Relaxed structures: Si0.09375Ge0.90625/Cd0.0625Mg0.9375S0.75Se0.25 on GaAs(110)

Each layer is strained to the substrate's lattice, and an alloy is one quasirandom cell.

Bulk Cd0.0625Mg0.9375S0.75Se0.25, strained in its (110) plane (1 Cd, 15 Mg, 12 S and 4 Se atoms), relaxed in r2SCAN+rVV10:
32
Lattice="7.9917 0 0 0 11.302 0 0 0 8.2175" pbc="T T T"
Mg 3.944 0.05 0.957
Cd 0.045 0.094 1.003
S 1.993 4.209 1.001
S 6.001 4.21 0.998
Mg 0.001 5.621 0.967
Mg 3.996 5.62 0.968
S 2.048 9.846 0.982
Se 5.951 9.827 1.005
Se 3.992 1.416 3.093
S 0.005 1.457 3.143
Mg 1.943 2.911 3.084
Mg 6.048 2.909 3.081
Se 0.02 7.031 3.088
Se 3.975 7.015 3.101
Mg 2.001 8.611 3.085
Mg 5.989 8.532 3.185
Mg 0.001 0.028 5.137
S 1.986 4.207 5.16
S 6.007 4.211 5.16
Mg 0.005 5.618 5.196
Mg 3.992 5.572 5.193
S 1.984 9.89 5.177
S 6.008 9.897 5.195
Mg 3.993 11.28 5.2
S 0.006 1.474 7.106
Mg 5.995 8.392 7.132
S 3.989 1.432 7.171
Mg 2.001 2.849 7.186
Mg 5.989 2.838 7.187
S 0.016 7.023 7.184
S 3.983 7.008 7.17
Mg 1.998 8.451 7.186

A superlattice of the two layers (2 Cd, 58 Ge, 30 Mg, 24 S, 8 Se and 6 Si atoms), relaxed in r2SCAN:
128
Lattice="7.9917 0 0 0 11.302 0 0 0 32.3261" pbc="T T T"
Ge 1.997 4.349 0.894
Ge 5.996 4.349 0.876
Ge 1.941 10.04 0.88
Ge 6.053 10.039 0.897
Si 0.001 0.146 1.063
Ge 3.997 0.072 1.077
Ge -0.001 5.744 1.076
Ge 3.997 5.744 1.087
Si 0.002 1.66 2.9
Ge 3.997 1.69 2.925
Ge 0.003 7.338 2.943
Ge 3.995 7.354 2.937
Ge 1.963 3.065 2.972
Ge 6.031 3.066 2.956
Ge 1.992 8.759 2.955
Ge 6.002 8.759 2.974
Ge 0.006 0.281 4.891
Ge 3.991 0.26 4.92
Ge 0.007 5.889 4.924
Ge 3.99 5.888 4.916
Ge 1.992 4.454 4.988
Ge 6.001 4.479 4.951
Ge 1.993 10.151 4.955
Ge 6 10.162 4.966
Ge 0.03 1.675 6.928
Ge 3.967 1.697 6.91
Ge 5.999 3.075 6.949
Ge 0.001 7.32 6.909
Ge 3.996 7.326 6.912
Si 1.993 3.077 6.955
Ge 1.99 8.743 6.952
Ge 6.003 8.742 6.951
Si 0.005 0.288 8.906
Ge 3.992 0.259 8.891
Ge 1.992 4.465 8.918
Ge 5.999 4.49 8.943
Ge 0.005 5.9 8.896
Ge 3.99 5.892 8.895
Ge 1.964 10.18 8.941
Ge 6.028 10.188 8.929
Si 0.002 1.643 10.842
Ge 3.996 1.665 10.882
Ge 1.966 3.041 10.927
Ge 6.027 3.044 10.93
Ge 0.002 7.318 10.884
Ge 3.994 7.331 10.865
Ge 1.993 8.738 10.928
Ge 5.999 8.745 10.916
Ge 0.007 0.281 12.818
Ge 3.986 5.92 12.85
Ge 3.989 0.286 12.889
Ge 1.998 4.491 12.925
Ge 5.996 4.521 12.908
Ge 0.012 5.919 12.879
Ge 2.001 10.164 12.932
Ge 5.99 10.178 12.918
Ge 0.053 1.646 14.838
Ge 5.965 2.936 14.794
Si 2.022 2.996 14.816
Ge 5.997 8.545 14.752
Ge 2 8.564 14.808
Ge 3.935 1.567 14.964
Ge 0.003 7.17 14.963
Ge 3.998 7.156 14.95
Cd 0.073 0.087 16.845
S 1.99 4.015 16.848
S 6.004 4.019 16.942
Mg 4.015 5.462 16.909
Mg 7.975 5.474 16.902
S 2.008 9.671 16.931
Se 5.988 9.721 16.947
Mg 3.914 11.181 16.92
Mg 6.045 2.643 19.026
Mg 1.946 2.654 18.999
Mg 1.994 8.334 19.002
S 0.008 1.235 19.15
Se 3.986 1.182 19.094
Se 0.019 6.764 19.087
Se 3.979 6.773 19.082
Mg 5.999 8.277 19.063
S 1.999 3.964 21.067
S 5.992 3.967 21.093
S 1.985 9.638 21.081
S 6.008 9.646 21.082
Mg 0.006 11.074 21.097
Mg 0.006 5.338 21.174
Mg 3.989 5.342 21.163
Mg 3.991 11.019 21.165
Mg 5.998 8.151 23.015
S 0.007 1.212 23.065
S 3.985 1.174 23.114
Mg 2.003 2.582 23.075
Mg 5.986 2.566 23.092
S 0.015 6.784 23.12
S 3.983 6.777 23.122
Mg 1.995 8.208 23.075
S 1.989 3.962 25.097
S 6.002 3.962 25.1
Mg 3.996 5.36 25.113
Mg 7.99 5.373 25.102
S 2.039 9.591 25.094
Se 5.946 9.584 25.108
Mg 3.931 11.094 25.103
Cd 0.043 11.15 25.201
Se 3.985 1.18 27.225
Mg 1.952 2.685 27.178
Mg 6.036 2.663 27.166
Se 0.019 6.759 27.239
Mg 2.006 8.32 27.162
S 0.007 1.24 27.331
Se 3.98 6.744 27.256
Mg 5.99 8.261 27.256
S 1.99 3.971 29.24
S 6.001 3.975 29.218
S 1.983 9.672 29.186
S 6.008 9.676 29.225
Mg 3.993 11.025 29.316
Mg 0.003 11.074 29.299
Mg 3.993 5.341 29.378
Mg 0.003 5.353 29.362
Mg 1.986 8.336 31.237
S 3.998 1.21 31.284
Mg 2.011 2.644 31.272
Mg 5.982 2.649 31.252
S 0.001 6.884 31.289
S 3.995 6.898 31.302
Mg 6.005 8.334 31.266
S 7.99 1.203 31.369
